Relaxed surfaces of ZnAl2Te4 (I-4)

Miller indices refer to the conventional cell with roughly a = 6.0 Å, c = 12.1 Å. A slab's termination, or an adsorbate's site, needn't be the most stable one. Unless it was free, the lattice is the bulk crystal's, which may come from another functional.

A (101) slab (6 Al, 12 Te and 3 Zn atoms), relaxed in r2SCAN with the first 7 atoms held:
21
Lattice="6.0444 0 0 -3.0222 6.6753 0 0 0 29.1243" pbc="T T F"
Te 1.564 6.056 12.519
Zn 3.022 3.939 13.226
Te 1.433 1.88 13.816
Al 0 6.592 14.573
Te -1.564 4.618 15.353
Al 0 2.57 15.921
Te 4.611 0.464 16.605
Te 4.496 2.1 7.033
Zn 5.643 0.3 8.381
Te 1.426 4.639 8.401
Al 3.105 2.682 9.07
Te 1.55 0.737 10.055
Al -0.017 5.278 10.5
Te 4.582 3.216 11.235
Te 1.54 3.306 17.959
Zn 3.056 1.254 18.577
Te -1.464 5.763 19.169
Al 0.05 3.749 20.065
Al 2.649 6.228 20.763
Te 4.44 1.825 20.852
Te 1.509 4.419 22.112

A (100) slab (8 Al, 16 Te and 4 Zn atoms), relaxed in r2SCAN:
28
Lattice="6.0444 0 0 0 11.9039 0 0 0 26.5042" pbc="T T F"
Te 4.463 1.399 6.984
Te 1.565 4.53 7.089
Al 3.063 2.905 8.469
Zn 5.656 0.512 9.004
Al 0.405 5.461 9.101
Te 1.564 7.556 10.121
Te 4.462 10.327 10.146
Te 1.551 1.632 10.305
Te 4.493 4.341 10.288
Al 2.998 11.874 11.719
Zn 3.045 6.006 11.762
Al 6.029 8.936 11.758
Te 4.574 1.562 13.147
Te 1.445 4.396 13.19
Te 1.578 10.348 13.315
Te 4.493 7.514 13.357
Zn 6.022 0.054 14.743
Al 3.038 2.984 14.747
Al 0.024 5.922 14.786
Te 1.471 7.584 16.199
Te 4.574 10.293 16.217
Te 1.459 1.604 16.383
Te 4.605 4.375 16.358
Al 2.617 11.413 17.404
Zn 3.41 6.463 17.5
Al 6.004 8.857 18.035
Te 1.457 10.482 19.416
Te 4.604 7.351 19.52

A (101) slab (6 Al, 12 Te and 3 Zn atoms), relaxed in r2SCAN with the first 9 atoms held:
21
Lattice="6.0444 0 0 -3.0222 6.6753 0 0 0 29.838" pbc="T T F"
Zn 3.022 3.939 11.929
Te 1.433 1.88 12.519
Al 0 6.592 13.276
Te -1.564 4.618 14.056
Al 0 2.57 14.624
Te 4.611 0.464 15.308
Te 1.564 3.32 16.612
Zn 3.022 1.202 17.319
Te -1.589 5.819 17.909
Te 1.459 4.664 7.172
Te 1.433 0.583 8.354
Al 2.6 2.804 8.437
Al -0.018 5.374 9.172
Te -1.398 3.205 9.987
Te 1.556 6.053 11.248
Al -0.012 3.814 18.616
Te 4.441 1.882 19.481
Al 3.067 6.561 20.025
Te 1.619 4.373 20.677
Zn -0.105 5.96 21.504
Te 1.03 0.558 22.334

A (110) slab (8 Al, 16 Te and 4 Zn atoms), relaxed in r2SCAN with the first 14 atoms held:
28
Lattice="7.3276 0 0 -2.3416 6.9434 0 0 0 29.3291" pbc="T T F"
Te 3.713 2.482 11.404
Al -1.171 3.472 11.422
Te -1.014 6.103 11.44
Te 2.476 6.137 13.467
Al 0 0 13.559
Zn 2.493 3.472 13.559
Te -0.038 2.636 13.651
Al 3.664 0 15.696
Te 3.821 2.632 15.714
Te -1.121 5.954 15.678
Te -0.017 2.665 17.741
Zn 0 0 17.833
Al 2.493 3.472 17.833
Te 2.455 6.108 17.925
Te -1.182 5.967 7.016
Te 3.736 2.652 7.132
Al 3.217 0.236 7.721
Zn 0.067 0.009 9.132
Te -0.019 2.68 9.203
Al 2.498 3.478 9.229
Te 2.533 6.104 9.426
Al -1.178 3.501 19.946
Te 3.716 2.466 19.985
Te -0.972 6.141 20.036
Al 6.897 0.114 21.627
Zn 2.315 3.843 21.647
Te -0.059 2.666 22.22
Te 2.702 5.991 22.933

A (110) slab (8 Al, 16 Te and 4 Zn atoms), relaxed in r2SCAN with the first 14 atoms held:
28
Lattice="7.3276 0 0 -2.3416 6.9434 0 0 0 29.3291" pbc="T T F"
Te 3.713 2.482 11.404
Al -1.171 3.472 11.422
Te -1.014 6.103 11.44
Te 2.476 6.137 13.467
Al 0 0 13.559
Zn 2.493 3.472 13.559
Te -0.038 2.636 13.651
Al 3.664 0 15.696
Te 3.821 2.632 15.714
Te -1.121 5.954 15.678
Te -0.017 2.665 17.741
Zn 0 0 17.833
Al 2.493 3.472 17.833
Te 2.455 6.108 17.925
Te -1.185 5.969 7.018
Te 3.728 2.649 7.124
Al 3.221 0.233 7.721
Zn 0.068 0.009 9.142
Te -0.021 2.68 9.199
Al 2.498 3.474 9.23
Te 2.534 6.101 9.423
Al -1.179 3.504 19.949
Te 3.715 2.464 19.98
Te -0.978 6.145 20.031
Al 6.863 0.135 21.584
Zn 2.295 3.848 21.62
Te -0.068 2.671 22.227
Te 2.647 6.021 22.87

A (102) slab (10 Al, 20 Te and 5 Zn atoms), relaxed in r2SCAN with the first 7 atoms held:
35
Lattice="6.0444 0 0 0 16.966 0 0 0 22.9481" pbc="T T F"
Te 4.456 6.212 11.371
Te 4.611 14.62 11.445
Al 0 4.111 11.465
Zn 0 8.352 11.465
Te 4.586 10.585 11.468
Al 0 16.835 11.465
Te 4.481 1.991 11.577
Te 4.89 6.322 6.454
Te 4.288 2.159 6.984
Te 4.437 10.47 7.146
Te 4.4 14.782 7.056
Al 5.583 4.154 7.693
Al 5.761 8.307 7.711
Zn 5.644 12.759 7.841
Al 3.081 14.819 9.236
Te 1.39 16.841 9.212
Zn 3.079 1.945 9.263
Te 1.531 4.254 9.342
Te 1.675 8.213 9.367
Al 2.981 10.508 9.379
Te 1.513 12.643 9.565
Te 1.527 12.552 13.429
Te 1.577 3.985 13.549
Zn 3.002 14.741 13.534
Te 1.622 0.022 13.565
Al 3.045 10.323 13.63
Al 3.056 6.212 13.678
Te 1.397 8.306 13.745
Al 5.625 12.537 15.069
Zn 5.612 4.06 15.258
Al 5.754 16.944 15.291
Te 4.487 10.427 15.795
Te 4.458 14.728 15.848
Te 4.324 6.154 15.867
Te 4.852 1.911 16.513
